Relaxed structures from a DFT study of an O vacancy near the interface of orthorhombic Hf0.5Zr0.5O2(100) on amorphous Al2O3

They can include metastable forms and reference structures, such as a clean host or a free molecule. Learned potentials proposed many of the starting structures, and made any amorphous part.

A reaction's end (Al54HHf25O180Zr25, charge +1), relaxed in r2SCAN:
285
Lattice="11.3069 0 0 0.0483 11.343 0 0 0 24.4208" pbc="T T T"
O 6.199 1.588 0.094
O 7.103 3.965 0.072
O 3.619 8.186 0.105
O 7.508 8.703 0.107
O 4.484 10.77 0.088
O 1.395 3.407 0.172
O 4.686 4.479 0.213
O 8.616 6.127 0.153
O 10.072 10.09 0.372
O 8.938 2.173 0.457
O 11.122 6.452 0.513
O 1.801 10.988 0.524
Zr 6.416 11.091 0.933
Zr 4.138 6.388 1.042
Zr 1.906 1.645 1.141
Zr 8.861 4.268 1.145
Zr 11.09 8.327 1.218
Hf 1.072 5.07 1.413
Hf 9.861 0.625 1.537
Hf 5.537 3.042 1.453
Hf 7.537 7.224 1.494
Hf 3.242 9.735 1.453
O 3.783 1.82 1.804
O 8.163 10.948 1.958
O 10.647 4.028 2.058
O 1.538 8.598 2.057
O 5.92 6.174 2.22
O 9.433 7.93 2.412
O 0.401 1.144 2.495
O 2.789 5.645 2.525
O 5.078 10.219 2.469
O 7.303 3.418 2.568
O 6.062 1.218 2.695
O 3.856 8.005 2.725
O 1.623 3.4 2.783
O 8.362 5.681 2.787
O 10.567 10.282 2.846
O 0.363 6.403 3.098
O 7.083 8.545 3.102
O 2.633 10.946 3.116
O 9.379 1.768 3.202
O 4.867 3.941 3.214
Zr 4.34 0.655 3.711
Zr 8.793 9.672 3.694
Zr 11.134 2.903 3.774
Zr 2.103 7.438 3.777
Zr 6.578 5.141 3.855
Hf 7.544 1.859 4.064
Hf 3.06 4.097 4.104
Hf 9.868 6.388 4.064
Hf 5.312 8.671 4.077
Hf 0.793 10.909 4.087
O 3.155 2.031 4.621
O 0.926 8.87 4.636
O 7.7 11.128 4.615
O 9.983 4.352 4.652
O 5.424 6.628 4.69
O 0.133 1.291 5.131
O 2.397 5.838 5.129
O 9.199 8.113 5.088
O 4.674 10.407 5.125
O 6.923 3.549 5.193
O 5.786 1.323 5.356
O 1.29 3.568 5.402
O 8.078 5.852 5.379
O 3.536 8.146 5.373
O 10.352 10.388 5.421
O 8.829 2.039 5.823
O 4.327 4.306 5.839
O 11.109 6.58 5.811
O 6.602 8.863 5.807
O 2.067 11.091 5.838
Zr 1.935 1.802 6.396
Zr 8.733 4.105 6.401
Zr 4.214 6.385 6.396
Zr 10.995 8.647 6.385
Zr 6.499 10.922 6.372
Hf 9.972 0.633 6.71
Hf 5.484 2.895 6.728
Hf 0.952 5.163 6.713
Hf 7.749 7.441 6.704
Hf 3.251 9.714 6.733
O 6.069 6.272 7.247
O 3.776 1.724 7.283
O 10.566 4.005 7.296
O 1.524 8.594 7.29
O 8.317 10.82 7.282
O 0.443 1.124 7.747
O 2.719 5.675 7.715
O 7.248 3.434 7.777
O 9.51 7.969 7.764
O 5.042 10.22 7.81
O 6.148 1.171 8.007
O 1.594 3.407 8.04
O 8.437 5.693 7.997
O 3.894 7.973 7.992
O 10.645 10.216 8.028
O 9.383 1.789 8.475
O 4.884 3.995 8.488
O 0.355 6.303 8.46
O 7.152 8.526 8.469
O 2.675 10.807 8.514
Zr 4.384 0.612 9.024
Zr 11.085 2.898 9.036
Zr 6.602 5.193 9.013
Zr 2.109 7.406 8.991
Zr 8.843 9.729 9.052
Hf 3.076 4.033 9.343
Hf 9.86 6.419 9.345
Hf 0.809 10.834 9.296
Hf 7.576 1.911 9.384
Hf 5.361 8.625 9.397
O 5.344 6.576 9.823
O 3.155 1.982 9.897
O 0.901 8.808 9.923
O 7.711 11.198 9.909
O 10.037 4.4 9.998
O 2.406 5.75 10.237
O 0.142 1.214 10.315
O 6.987 3.631 10.378
O 9.265 8.143 10.432
O 4.71 10.391 10.537
O 8.033 5.934 10.563
O 5.721 1.409 10.67
O 1.278 3.504 10.712
O 3.497 8.108 10.654
O 10.335 10.437 10.655
O 6.702 8.898 11.047
O 8.857 2.073 11.146
O 4.308 4.238 11.216
O 11.078 6.635 11.224
O 2.04 10.924 11.219
Zr 1.88 1.591 11.5
Zr 4.076 6.295 11.597
Zr 11.043 8.736 11.642
Zr 8.606 4.224 11.671
Zr 6.553 10.961 11.657
Hf 0.793 5.07 11.901
Hf 7.824 7.463 11.959
Hf 10.02 0.717 12.067
Hf 3.394 9.604 12.08
Hf 5.341 2.779 12.213
O 5.89 6.67 12.38
O 8.464 10.773 12.623
O 3.425 1.947 12.731
O 10.438 4.13 12.666
O 2.333 6 12.722
O 1.443 8.598 12.847
O 0.409 1.634 12.925
O 7.105 3.433 12.998
O 8.324 5.786 13.148
O 6.123 0.958 13.177
O 9.567 8.155 13.181
O 10.927 10.362 13.301
O 3.844 7.789 13.382
H 6.58 9.258 13.63
O 7.118 8.393 13.76
O 9.451 1.952 13.864
Al 10.981 2.974 13.945
O 1.374 3.894 13.855
O 2.936 10.423 13.917
Al 5.536 7.495 13.992
Al 9.233 9.843 14.009
Al 2.869 2.87 14.149
O 4.411 3.737 14.124
Al 2.112 7.181 14.072
Al 1.224 9.908 14.245
Al 7.932 2.663 14.341
O 0.302 6.39 14.495
Al 6.46 0.213 14.765
Al 7.714 5.616 14.793
Al 10.133 7.345 14.756
O 5.94 5.932 14.852
Al 4.219 9.901 15.095
O 8.002 10.549 15.184
Al 4.449 5.048 15.253
O 2.785 5.797 15.316
O 1.699 8.424 15.329
O 8.17 4.046 15.431
Al 0.99 4.962 15.403
O 7.034 1.715 15.451
O 2.284 2.141 15.537
O 5.208 8.394 15.52
O 10.202 9.011 15.456
O 10.851 3.834 15.597
O 8.864 6.608 15.733
O 0.831 10.973 15.672
O 5.156 11.251 15.826
Al 1.655 0.94 16.54
O 3.265 9.955 16.597
Al 9.428 3.891 16.704
Al 11.111 9.948 16.665
Al 8.275 10.249 16.917
O 4.419 4.808 16.996
Al 6.111 8.105 17.042
Al 2.284 8.617 17.006
Al 7.355 1.919 17.145
O 1.198 5.226 17.227
O 9.105 2.244 17.315
O 7.853 8.594 17.307
O 6.645 6.411 17.443
O 9.858 10.831 17.472
Al 4.382 11.029 17.516
Al 2.94 5.63 17.553
O 7.322 0.223 17.706
Al 8.568 6.858 17.676
O 2.834 0.705 17.849
O 0.459 1.35 17.792
O 6.486 3.187 17.818
O 3.163 7.349 17.797
Al 5.948 4.803 17.917
O 0.808 9.162 17.873
O 5.364 9.408 17.944
O 9.052 5.055 17.979
O 10.351 7.166 18.24
Al 10.099 1.112 18.314
Al 0.22 5.855 18.584
O 5.104 0.323 19.001
Al 1.667 1.099 19.184
Al 0.07 8.323 19.326
Al 6.928 0.101 19.429
O 3.141 5.34 19.352
O 1.242 6.984 19.483
Al 5.037 9.201 19.632
O 5.879 4.898 19.677
O 8.008 6.791 19.704
O 10.232 2.15 19.802
O 1.706 2.852 19.759
O 10.88 4.757 19.796
Al 3.087 7.233 19.799
O 8.861 0.202 19.913
O 5.028 7.463 19.879
O 3.255 9.192 19.86
Al 9.07 5.133 19.967
O 0.551 11.189 19.991
O 9.846 8.898 20.142
O 8.133 3.71 20.319
Al 3.086 3.87 20.279
Al 6.333 6.424 20.335
O 6.459 10.026 20.348
Al 4.463 1.071 20.446
O 6.86 1.614 20.35
O 4.48 2.822 20.356
Al 0.118 3.226 20.43
O 2.787 0.536 20.502
Al 6.301 3.357 20.513
Al 8.634 1.996 20.63
Al 2.075 10.238 20.748
Al 10.278 10.585 20.659
O 0.842 8.933 20.976
Al 8.917 7.698 21.145
O 9.325 5.996 21.575
O 3.052 7.173 21.808
O 5.018 0.295 21.963
O 2.543 4.299 21.959
O 7.75 8.704 22.038
O 0.24 2.778 22.136
O 6.432 6.239 22.076
Al 6.338 10.305 22.099
O 6.266 3.495 22.31
O 8.765 2.053 22.393
O 0.473 6.354 22.441
Al 0.281 8.112 22.416
O 2.787 10.105 22.422
O 10.294 10.578 22.407
O 5.304 8.899 22.536
Al 2.134 5.906 22.647
Al 3.602 8.563 22.8
Al 1.813 2.988 22.931
O 9.876 7.994 22.908
Al 3.654 0.146 23.102
Al 6.59 7.776 23.101
Al 10.062 6.005 23.296
O 2.742 1.602 23.396
Al 7.344 2.473 23.437
Al 10.2 2.476 23.41
Al 6.056 4.968 23.406
Al 8.848 9.589 23.405
O 7.447 10.885 23.374
O 10.031 4.227 23.776
O 0.818 8.946 23.832
Al 0.248 10.688 23.819
O 11.141 1.109 24.239
O 5.916 6.685 24.325
O 2.409 5.843 24.378

A reaction's end (Al54HHf25O180Zr25, charge +1), relaxed in r2SCAN:
285
Lattice="11.3069 0 0 0.0483 11.343 0 0 0 24.4208" pbc="T T T"
O 6.204 1.588 0.091
O 7.108 3.965 0.058
O 8.617 6.131 0.149
O 3.615 8.183 0.102
O 7.498 8.717 0.118
O 4.49 10.765 0.09
O 1.393 3.412 0.17
O 4.69 4.48 0.217
O 10.075 10.092 0.368
O 8.961 2.175 0.467
O 11.125 6.458 0.51
O 1.817 10.989 0.512
Zr 6.426 11.087 0.936
Zr 4.14 6.386 1.046
Zr 1.913 1.65 1.138
Zr 8.866 4.263 1.142
Zr 11.097 8.333 1.22
Hf 1.072 5.072 1.413
Hf 9.871 0.623 1.536
Hf 5.542 3.038 1.452
Hf 7.542 7.22 1.496
Hf 3.252 9.73 1.456
O 3.791 1.815 1.8
O 8.173 10.948 1.96
O 10.653 4.028 2.06
O 1.548 8.59 2.056
O 5.929 6.165 2.223
O 9.443 7.921 2.408
O 0.412 1.133 2.489
O 2.798 5.634 2.522
O 5.091 10.207 2.465
O 7.313 3.407 2.56
O 6.069 1.21 2.696
O 3.868 7.994 2.722
O 1.633 3.391 2.779
O 8.372 5.673 2.785
O 10.583 10.265 2.839
O 0.376 6.393 3.098
O 7.098 8.538 3.104
O 2.645 10.936 3.115
O 9.393 1.759 3.206
O 4.879 3.931 3.215
Zr 4.354 0.638 3.714
Zr 8.811 9.658 3.697
Zr 11.148 2.889 3.774
Zr 2.118 7.422 3.779
Zr 6.593 5.125 3.856
Hf 7.558 1.842 4.064
Hf 3.073 4.08 4.105
Hf 9.882 6.369 4.063
Hf 5.329 8.652 4.078
Hf 0.806 10.894 4.084
O 3.173 2.015 4.62
O 0.945 8.855 4.636
O 7.717 11.113 4.616
O 10.002 4.336 4.653
O 5.441 6.611 4.692
O 0.15 1.273 5.126
O 2.414 5.818 5.127
O 9.219 8.093 5.085
O 4.689 10.386 5.117
O 6.94 3.529 5.187
O 5.803 1.301 5.364
O 1.309 3.547 5.403
O 8.095 5.831 5.375
O 3.553 8.123 5.373
O 10.363 10.368 5.414
O 8.847 2.019 5.822
O 4.347 4.284 5.84
O 11.128 6.559 5.811
O 6.625 8.844 5.801
O 2.085 11.072 5.832
Zr 1.954 1.781 6.397
Zr 8.754 4.083 6.403
Zr 4.233 6.359 6.399
Zr 11.014 8.627 6.384
Zr 6.517 10.898 6.376
Hf 9.988 0.613 6.706
Hf 5.504 2.872 6.734
Hf 0.968 5.139 6.715
Hf 7.771 7.418 6.702
Hf 3.263 9.691 6.728
O 6.09 6.253 7.249
O 3.793 1.707 7.29
O 10.589 3.975 7.298
O 1.542 8.567 7.291
O 8.332 10.807 7.294
O 0.46 1.101 7.739
O 2.737 5.646 7.713
O 7.272 3.402 7.767
O 9.534 7.944 7.763
O 5.055 10.191 7.789
O 6.162 1.145 8.028
O 1.62 3.376 8.05
O 8.464 5.667 7.99
O 3.907 7.943 7.993
O 10.67 10.19 8.014
O 9.41 1.755 8.478
O 4.909 3.972 8.491
O 0.381 6.274 8.461
O 7.177 8.505 8.454
O 2.691 10.799 8.5
Zr 4.398 0.581 9.026
Zr 11.109 2.861 9.045
Zr 6.638 5.154 9.011
Zr 2.122 7.373 8.999
Zr 8.876 9.697 9.052
Hf 3.103 4.003 9.346
Hf 0.827 10.816 9.286
Hf 7.615 1.862 9.402
Hf 9.887 6.383 9.355
Hf 5.388 8.578 9.371
O 5.381 6.536 9.827
O 3.21 1.968 9.935
O 0.942 8.806 9.927
O 7.726 11.162 9.94
O 10.062 4.358 9.999
O 2.455 5.718 10.245
O 0.191 1.181 10.314
O 7.031 3.584 10.356
O 9.299 8.107 10.423
O 4.744 10.335 10.483
O 8.07 5.88 10.556
O 3.53 8.057 10.648
O 10.313 10.426 10.623
O 5.764 1.348 10.716
O 1.308 3.483 10.72
O 6.753 8.87 11.018
O 8.898 2.006 11.167
O 4.369 4.205 11.238
O 11.129 6.607 11.204
O 2.11 10.917 11.199
Zr 1.883 1.574 11.515
Zr 4.128 6.261 11.617
Zr 6.571 10.861 11.639
Zr 8.632 4.148 11.662
Zr 11.061 8.752 11.652
Hf 0.824 5.057 11.904
Hf 7.872 7.406 11.958
Hf 3.378 9.548 12.036
Hf 10.043 0.617 12.167
Hf 5.319 2.708 12.226
O 5.936 6.724 12.37
O 10.464 4.119 12.666
O 2.384 5.963 12.733
O 8.468 10.694 12.696
O 3.414 1.952 12.774
O 1.538 8.547 12.8
O 0.418 1.647 12.943
H 5.164 9.825 12.857
O 7.101 3.312 12.984
O 8.316 5.7 13.128
O 9.625 8.092 13.137
O 11.164 10.357 13.103
O 6.013 0.765 13.227
O 3.898 7.765 13.395
O 7.276 8.354 13.765
O 9.459 1.947 13.922
O 1.377 3.91 13.889
O 2.999 10.391 13.914
Al 10.988 2.979 13.96
Al 5.641 7.619 13.955
Al 2.158 7.18 14.052
Al 8.643 9.519 14.07
Al 2.873 2.897 14.181
O 4.418 3.761 14.153
Al 1.258 9.925 14.181
Al 7.949 2.687 14.378
O 0.327 6.413 14.494
Al 10.165 7.363 14.74
Al 7.716 5.666 14.781
O 5.949 6.02 14.847
Al 6.352 0.315 14.886
Al 4.468 5.112 15.237
Al 4.083 9.887 15.23
O 2.788 5.827 15.337
O 1.705 8.45 15.297
O 7.743 10.539 15.267
O 8.14 4.088 15.443
Al 0.98 4.982 15.406
O 10.042 9.065 15.379
O 6.971 1.802 15.49
O 2.267 2.139 15.545
O 5.243 8.524 15.476
O 10.833 3.866 15.604
O 0.814 10.978 15.622
O 8.893 6.622 15.727
O 5.009 11.29 15.842
Al 1.614 0.946 16.536
Al 11.006 9.994 16.563
Al 9.41 3.936 16.705
O 3.174 9.958 16.713
O 4.427 4.854 16.984
Al 6.103 8.15 17.028
Al 2.171 8.611 17.019
Al 8.191 10.296 16.962
Al 7.326 1.986 17.189
O 1.181 5.253 17.225
O 9.073 2.291 17.324
O 7.841 8.619 17.323
O 6.625 6.454 17.437
O 9.79 10.893 17.413
Al 2.93 5.657 17.521
Al 4.314 11.064 17.569
O 7.256 0.287 17.733
Al 8.546 6.879 17.682
O 0.416 1.357 17.781
O 3.127 7.378 17.78
O 0.672 9.174 17.802
O 2.795 0.755 17.861
O 6.439 3.217 17.896
Al 5.93 4.85 17.931
O 5.35 9.445 17.934
O 8.995 5.074 17.986
Al 10.06 1.137 18.314
O 10.316 7.16 18.258
Al 0.216 5.876 18.593
O 5.053 0.32 19.051
Al 1.622 1.127 19.186
O 3.109 5.368 19.332
Al 11.321 8.353 19.305
Al 6.891 0.132 19.457
O 1.22 7.038 19.462
Al 5.014 9.239 19.627
O 1.676 2.882 19.745
O 5.844 4.942 19.69
O 7.979 6.816 19.713
O 10.212 2.175 19.804
O 10.859 4.78 19.792
Al 3.064 7.262 19.785
O 3.226 9.226 19.843
O 8.843 0.229 19.895
O 5 7.499 19.872
Al 9.045 5.159 19.964
O 0.519 11.202 19.973
O 9.803 8.925 20.134
O 4.452 2.844 20.349
O 8.11 3.733 20.317
Al 3.061 3.897 20.263
Al 6.306 6.464 20.348
O 6.841 1.638 20.37
Al 0.097 3.252 20.435
O 6.45 10.037 20.353
O 2.736 0.569 20.518
Al 4.412 1.097 20.48
Al 6.275 3.383 20.494
Al 8.616 2.025 20.633
Al 2.045 10.258 20.748
Al 10.253 10.604 20.658
O 0.805 8.959 20.965
Al 8.897 7.713 21.15
O 9.309 6.01 21.573
O 3.027 7.191 21.797
O 2.526 4.312 21.948
O 4.993 0.303 21.973
O 7.732 8.716 22.047
O 0.231 2.784 22.134
O 6.411 6.26 22.083
Al 6.32 10.313 22.106
O 6.242 3.513 22.297
O 8.753 2.069 22.396
O 0.462 6.362 22.433
Al 0.27 8.12 22.406
O 2.772 10.112 22.416
O 10.277 10.596 22.405
O 5.287 8.906 22.538
Al 2.124 5.917 22.646
Al 3.585 8.57 22.8
Al 1.806 2.997 22.928
O 9.865 8.008 22.898
Al 3.636 0.144 23.123
Al 6.576 7.791 23.113
Al 10.055 6.011 23.294
O 2.742 1.614 23.394
Al 7.315 2.484 23.413
Al 10.195 2.478 23.415
Al 6.052 4.977 23.407
Al 8.841 9.599 23.406
O 7.44 10.893 23.37
O 10.032 4.233 23.772
O 0.815 8.95 23.822
Al 0.248 10.692 23.812
O 11.149 1.109 24.232
O 5.918 6.691 24.336
O 2.411 5.846 24.373

A reaction's end (Al54HHf25O180Zr25, charge +1), relaxed in r2SCAN:
285
Lattice="11.3069 0 0 0.0483 11.343 0 0 0 24.4208" pbc="T T T"
O 6.191 1.586 0.089
O 7.1 3.961 0.06
O 3.609 8.181 0.107
O 7.5 8.705 0.115
O 4.481 10.767 0.087
O 1.382 3.408 0.166
O 4.683 4.479 0.217
O 8.613 6.12 0.155
O 10.068 10.087 0.37
O 8.946 2.167 0.466
O 11.119 6.452 0.516
O 1.805 10.986 0.518
Zr 6.415 11.088 0.938
Zr 4.133 6.385 1.047
Zr 1.904 1.646 1.137
Zr 8.858 4.256 1.144
Zr 11.089 8.329 1.223
Hf 1.067 5.067 1.414
Hf 9.861 0.619 1.535
Hf 5.533 3.037 1.451
Hf 7.535 7.215 1.495
Hf 3.242 9.73 1.455
O 3.781 1.815 1.796
O 8.164 10.943 1.96
O 10.645 4.026 2.06
O 1.538 8.592 2.062
O 5.919 6.166 2.225
O 9.434 7.918 2.412
O 0.402 1.133 2.489
O 2.789 5.635 2.526
O 5.081 10.207 2.464
O 7.302 3.407 2.561
O 6.06 1.209 2.692
O 3.856 7.995 2.728
O 1.625 3.391 2.778
O 8.362 5.67 2.787
O 10.572 10.264 2.84
O 0.368 6.394 3.102
O 7.088 8.536 3.102
O 2.636 10.938 3.113
O 9.382 1.76 3.202
O 4.868 3.93 3.214
Zr 4.343 0.641 3.711
Zr 8.797 9.66 3.695
Zr 11.138 2.89 3.771
Zr 2.108 7.425 3.783
Zr 6.581 5.128 3.856
Hf 7.547 1.845 4.06
Hf 3.063 4.085 4.104
Hf 9.871 6.374 4.062
Hf 5.319 8.654 4.078
Hf 0.796 10.896 4.081
O 3.158 2.019 4.613
O 9.99 4.339 4.649
O 0.939 8.858 4.642
O 7.707 11.117 4.612
O 5.429 6.612 4.695
O 0.139 1.276 5.122
O 2.402 5.823 5.134
O 9.208 8.098 5.088
O 4.677 10.389 5.112
O 6.929 3.532 5.189
O 5.791 1.305 5.356
O 1.296 3.554 5.402
O 8.083 5.836 5.374
O 3.548 8.123 5.385
O 10.356 10.372 5.414
O 8.836 2.025 5.818
O 4.335 4.291 5.838
O 11.114 6.565 5.813
O 6.616 8.849 5.798
O 2.074 11.077 5.828
Zr 1.939 1.785 6.391
Zr 8.743 4.088 6.394
Zr 4.226 6.361 6.406
Zr 11.002 8.634 6.389
Zr 6.507 10.904 6.372
Hf 9.977 0.616 6.703
Hf 5.495 2.876 6.729
Hf 0.958 5.149 6.712
Hf 7.764 7.428 6.7
Hf 3.25 9.697 6.727
O 3.78 1.722 7.273
O 10.573 3.99 7.291
O 6.083 6.258 7.252
O 1.532 8.565 7.296
O 8.326 10.81 7.282
O 0.444 1.115 7.736
O 2.727 5.652 7.726
O 7.266 3.409 7.774
O 9.526 7.949 7.766
O 5.043 10.199 7.776
O 6.147 1.157 8.015
O 1.588 3.392 8.045
O 8.458 5.678 7.987
O 3.891 7.952 8.022
O 10.662 10.202 8.021
O 7.171 8.517 8.448
O 9.392 1.761 8.476
O 4.897 3.984 8.481
O 0.373 6.291 8.466
O 2.672 10.814 8.483
Zr 4.38 0.594 9.015
Zr 11.075 2.887 9.043
Zr 6.649 5.14 8.999
Zr 2.105 7.4 9.013
Zr 8.851 9.721 9.06
Hf 3.076 4.016 9.314
Hf 9.876 6.398 9.349
Hf 0.816 10.857 9.286
Hf 7.6 1.848 9.409
Hf 5.39 8.604 9.376
O 5.396 6.536 9.82
O 3.162 1.99 9.884
O 0.963 8.845 9.941
O 7.687 11.155 9.914
O 10.01 4.372 9.973
O 0.177 1.225 10.308
O 2.445 5.738 10.262
O 6.998 3.579 10.386
O 9.309 8.116 10.434
O 4.718 10.341 10.436
O 8.045 5.893 10.564
O 10.314 10.451 10.626
O 5.72 1.347 10.694
O 1.297 3.555 10.749
O 3.563 8.073 10.72
O 6.745 8.864 11.013
O 8.89 2.032 11.157
O 4.362 4.197 11.193
O 11.183 6.63 11.202
O 2.116 10.985 11.194
Zr 1.867 1.64 11.497
Zr 4.186 6.201 11.528
Zr 11.068 8.783 11.649
Zr 8.651 4.17 11.67
Zr 6.496 10.87 11.702
Hf 0.915 5.154 11.964
Hf 7.866 7.442 11.959
Hf 3.414 9.629 12.013
Hf 10.009 0.641 12.165
Hf 5.383 2.714 12.18
O 5.821 6.839 12.44
O 10.527 4.179 12.648
O 3.452 1.981 12.712
O 8.445 10.713 12.692
O 2.529 6.101 12.784
O 0.406 1.667 12.94
O 1.532 8.626 12.864
O 7.11 3.385 12.989
O 8.303 5.727 13.12
O 9.654 8.092 13.119
O 11.078 10.375 13.125
O 6.096 0.891 13.215
O 3.855 8.216 13.802
O 7.334 8.362 13.76
O 9.442 2.003 13.885
Al 10.985 3.01 13.936
O 1.452 3.896 13.966
Al 5.685 7.697 14.034
O 2.828 10.629 13.975
Al 2.172 7.28 14.116
Al 8.684 9.543 14.065
Al 2.934 2.867 14.165
O 4.428 3.777 14.179
Al 1.118 9.912 14.22
H 2.825 0.238 14.251
Al 7.913 2.687 14.374
O 0.34 6.386 14.415
Al 10.175 7.347 14.715
Al 7.717 5.67 14.782
O 5.958 6.03 14.843
Al 6.365 0.278 14.851
Al 4.214 9.715 15.067
Al 4.477 5.144 15.239
O 2.428 1.724 15.297
O 7.802 10.552 15.275
O 8.136 4.087 15.438
Al 0.991 5.016 15.407
O 2.801 5.894 15.371
O 1.514 8.455 15.358
O 10.037 9.035 15.389
O 6.967 1.776 15.49
O 10.849 3.877 15.588
O 5.474 8.509 15.595
O 8.925 6.598 15.726
O 0.726 10.95 15.66
O 5.021 11.224 15.779
Al 1.621 0.858 16.512
O 3.249 9.847 16.558
Al 10.998 9.911 16.616
Al 9.416 3.937 16.683
O 4.438 4.86 16.986
Al 2.177 8.611 17.022
Al 8.219 10.288 16.973
Al 6.189 8.13 17.133
Al 7.335 1.964 17.18
O 1.194 5.237 17.227
O 9.091 2.28 17.278
O 7.912 8.614 17.399
Al 2.943 5.664 17.531
O 6.684 6.422 17.464
O 9.82 10.876 17.458
Al 4.341 10.971 17.493
O 7.285 0.274 17.74
O 0.464 1.418 17.736
Al 8.595 6.856 17.696
O 2.774 0.611 17.831
O 3.105 7.377 17.813
O 6.464 3.207 17.886
Al 5.949 4.833 17.933
O 0.712 9.179 17.866
O 9.046 5.056 17.991
O 5.362 9.419 17.978
Al 10.11 1.161 18.247
O 10.353 7.152 18.255
Al 0.224 5.846 18.609
O 5.051 0.317 18.993
Al 1.642 1.094 19.166
O 3.116 5.347 19.334
Al 0.039 8.328 19.34
Al 6.881 0.112 19.454
O 1.219 6.996 19.506
O 1.681 2.849 19.737
O 5.852 4.925 19.691
O 7.999 6.787 19.727
Al 5.001 9.219 19.659
O 10.2 2.129 19.774
O 10.867 4.744 19.806
Al 3.062 7.241 19.802
O 5.009 7.475 19.878
O 3.222 9.2 19.862
O 8.789 0.186 19.972
Al 9.055 5.128 19.985
O 0.515 11.198 19.958
O 9.82 8.898 20.149
O 4.448 2.831 20.341
O 8.116 3.7 20.316
Al 3.056 3.878 20.265
Al 4.434 1.079 20.444
O 6.81 1.624 20.365
Al 0.091 3.201 20.42
Al 6.319 6.443 20.352
O 6.422 10.035 20.367
O 2.752 0.548 20.497
Al 6.272 3.368 20.497
Al 8.6 1.978 20.629
Al 2.047 10.251 20.749
Al 10.241 10.595 20.655
O 0.818 8.95 20.979
Al 8.903 7.694 21.163
O 9.315 5.988 21.588
O 3.036 7.176 21.807
O 2.511 4.299 21.946
O 4.989 0.303 21.966
O 7.734 8.706 22.044
O 0.218 2.756 22.124
O 6.417 6.251 22.087
Al 6.314 10.316 22.114
O 6.236 3.508 22.299
O 8.742 2.057 22.394
O 0.462 6.359 22.443
Al 0.267 8.116 22.417
O 2.769 10.111 22.42
O 10.289 10.582 22.405
O 5.285 8.902 22.542
Al 2.12 5.906 22.648
Al 3.581 8.566 22.805
Al 1.789 2.985 22.924
O 9.863 7.996 22.907
Al 3.635 0.147 23.113
Al 6.575 7.785 23.112
Al 10.057 6 23.304
O 2.728 1.606 23.392
Al 7.308 2.479 23.414
Al 10.182 2.467 23.412
Al 6.047 4.973 23.408
Al 8.838 9.591 23.405
O 7.435 10.886 23.378
O 10.031 4.22 23.777
O 0.813 8.944 23.833
Al 0.244 10.687 23.815
O 11.138 1.104 24.235
O 5.911 6.688 24.336
O 2.406 5.839 24.377
